Relaxed point defects in Hf6CN2 (P-31m)

Each is one defect in a periodic cell, named by the atoms that it adds and removes. Nearby atoms may have rearranged, and its site needn't be the most stable one. Unless it was free, the lattice is the bulk crystal's, which may come from another functional.

Sn in place of one Hf atom (C6Hf35N12Sn), relaxed in r2SCAN:
54
Lattice="-8.4162 -4.8591 0 8.4162 -4.8591 0 16.8324 0 10.4224" pbc="T T T"
N -2.792 -8.103 0.001
N 0.03 -6.502 0.006
N 0.03 -3.216 0.006
N -2.792 -1.615 0.001
Hf 4.637 -8.092 1.237
Hf 4.637 -1.626 1.237
Hf 1.897 -6.493 1.252
Hf 7.48 -6.498 1.275
Hf -0.928 -4.859 1.263
Hf 4.698 -4.859 1.274
Hf 1.897 -3.226 1.252
Hf 7.48 -3.22 1.275
Sn 10.101 -4.859 1.729
Hf 6.529 -8.09 3.919
Hf 3.742 -6.474 3.939
Hf 0.926 -4.859 3.919
Hf 6.537 -4.859 3.946
Hf 12.161 -4.859 3.934
Hf 3.742 -3.244 3.939
Hf 6.529 -1.629 3.919
Hf 9.324 -6.536 3.994
Hf 9.324 -3.182 3.994
N 8.398 -8.109 5.211
N 5.605 -6.482 5.206
N 11.215 -6.478 5.203
C 2.798 -4.859 5.201
C 8.412 -4.859 5.215
C 14.015 -4.859 5.194
N 5.605 -3.236 5.206
N 11.215 -3.24 5.203
N 8.398 -1.609 5.211
Hf 10.278 -8.103 6.494
Hf 7.465 -6.488 6.507
Hf 13.081 -6.481 6.477
Hf 4.686 -4.859 6.473
Hf 10.287 -4.859 6.501
Hf 15.893 -4.859 6.468
Hf 7.465 -3.23 6.507
Hf 13.081 -3.237 6.477
Hf 10.278 -1.615 6.494
Hf 12.2 -8.127 9.105
Hf 14.987 -6.479 9.138
Hf 6.572 -4.859 9.146
Hf 17.76 -4.859 9.135
Hf 14.987 -3.24 9.138
Hf 12.2 -1.591 9.105
Hf 9.399 -6.468 9.16
Hf 12.116 -4.859 9.156
Hf 9.399 -3.25 9.16
N 11.298 -6.602 10.282
N 11.298 -3.117 10.282
C 8.41 -4.859 10.41
C 13.997 -4.859 10.418
C 19.659 -4.859 10.42

Sn in place of one C atom (C5Hf36N12Sn), relaxed in r2SCAN:
54
Lattice="-8.4162 -4.8591 0 8.4162 -4.8591 0 16.8324 0 10.4224" pbc="T T T"
N 0 -6.433 0
C 2.805 -4.859 0.002
N 0 -3.285 0
N -5.571 -3.217 0
N 5.571 -3.217 0
N -2.845 -1.643 0
N 2.845 -1.643 0
Sn 0 0 0
Hf 1.871 -6.478 1.238
Hf 4.675 -4.859 1.238
Hf 1.871 -3.24 1.238
Hf 4.681 -8.108 1.299
Hf -0.946 -4.859 1.299
Hf 4.681 -1.611 1.299
Hf 7.331 -6.738 1.439
Hf 10.586 -4.859 1.439
Hf 7.331 -2.98 1.439
Hf 3.757 -6.508 3.892
Hf 9.351 -6.478 3.93
Hf 0.901 -4.859 3.892
Hf 6.547 -4.859 3.93
Hf 3.757 -3.21 3.892
Hf 9.351 -3.24 3.93
Hf 6.539 -8.11 3.991
Hf 12.17 -4.859 3.991
Hf 6.539 -1.608 3.991
C 2.805 -4.859 5.117
N 8.416 -8.091 5.211
N 5.617 -6.475 5.211
N 11.215 -6.475 5.211
C 8.416 -4.859 5.211
N 5.617 -3.243 5.211
N 11.215 -3.243 5.211
N 8.416 -1.627 5.211
C 14.027 -4.859 5.305
Hf 10.293 -8.11 6.431
Hf 4.662 -4.859 6.431
Hf 10.293 -1.608 6.431
Hf 7.482 -6.478 6.493
Hf 13.075 -6.508 6.53
Hf 10.286 -4.859 6.493
Hf 15.931 -4.859 6.53
Hf 7.482 -3.24 6.493
Hf 13.075 -3.21 6.53
Hf 9.501 -6.738 8.983
Hf 6.246 -4.859 8.983
Hf 9.501 -2.98 8.983
Hf 12.152 -8.108 9.124
Hf 17.778 -4.859 9.124
Hf 12.152 -1.611 9.124
Hf 14.962 -6.478 9.184
Hf 12.158 -4.859 9.184
Hf 14.962 -3.24 9.184
C 14.027 -4.859 10.42

Sn in place of one N atom (C6Hf36N11Sn), relaxed in r2SCAN:
54
Lattice="-8.4162 -4.8591 0 8.4162 -4.8591 0 16.8324 0 10.4224" pbc="T T T"
Sn 0 -6.479 0
C -2.837 -4.841 0
C 2.837 -4.841 0
N -5.572 -3.262 0
N 5.572 -3.262 0
N 0 -3.194 0
N 2.805 -1.62 0.007
C 0 -0.037 0
Hf 10.299 -4.859 1.236
Hf 1.864 -3.229 1.236
Hf 4.67 -1.63 1.236
Hf 4.687 -8.083 1.289
Hf 7.462 -6.477 1.289
Hf 4.683 -4.876 1.289
Hf 2.154 -6.485 1.449
Hf -1.071 -4.61 1.449
Hf 7.334 -3.482 1.449
Hf 9.331 -6.48 3.895
Hf 0.929 -4.862 3.935
Hf 12.166 -4.841 3.895
Hf 3.751 -3.257 3.895
Hf 9.352 -3.233 3.935
Hf 6.551 -1.623 3.935
Hf 6.542 -8.066 3.992
Hf 3.77 -6.492 3.992
Hf 6.52 -4.878 3.992
N 11.222 -6.479 5.116
N 8.416 -8.101 5.211
C 2.802 -4.861 5.211
C 8.416 -4.855 5.211
C 14.03 -4.861 5.211
N 5.613 -3.238 5.211
N 11.22 -3.238 5.211
N 8.416 -1.62 5.211
N 5.611 -6.479 5.306
Hf 10.29 -8.066 6.43
Hf 13.062 -6.492 6.43
Hf 10.313 -4.878 6.43
Hf 7.502 -6.48 6.528
Hf 15.903 -4.862 6.488
Hf 4.666 -4.841 6.528
Hf 13.081 -3.257 6.528
Hf 7.481 -3.233 6.488
Hf 10.281 -1.623 6.488
Hf 14.679 -6.485 8.973
Hf 17.904 -4.61 8.973
Hf 9.499 -3.482 8.973
Hf 12.146 -8.083 9.133
Hf 9.37 -6.477 9.133
Hf 12.149 -4.876 9.133
Hf 6.534 -4.859 9.186
Hf 14.968 -3.229 9.186
Hf 12.163 -1.63 9.186
N 14.027 -1.62 10.415
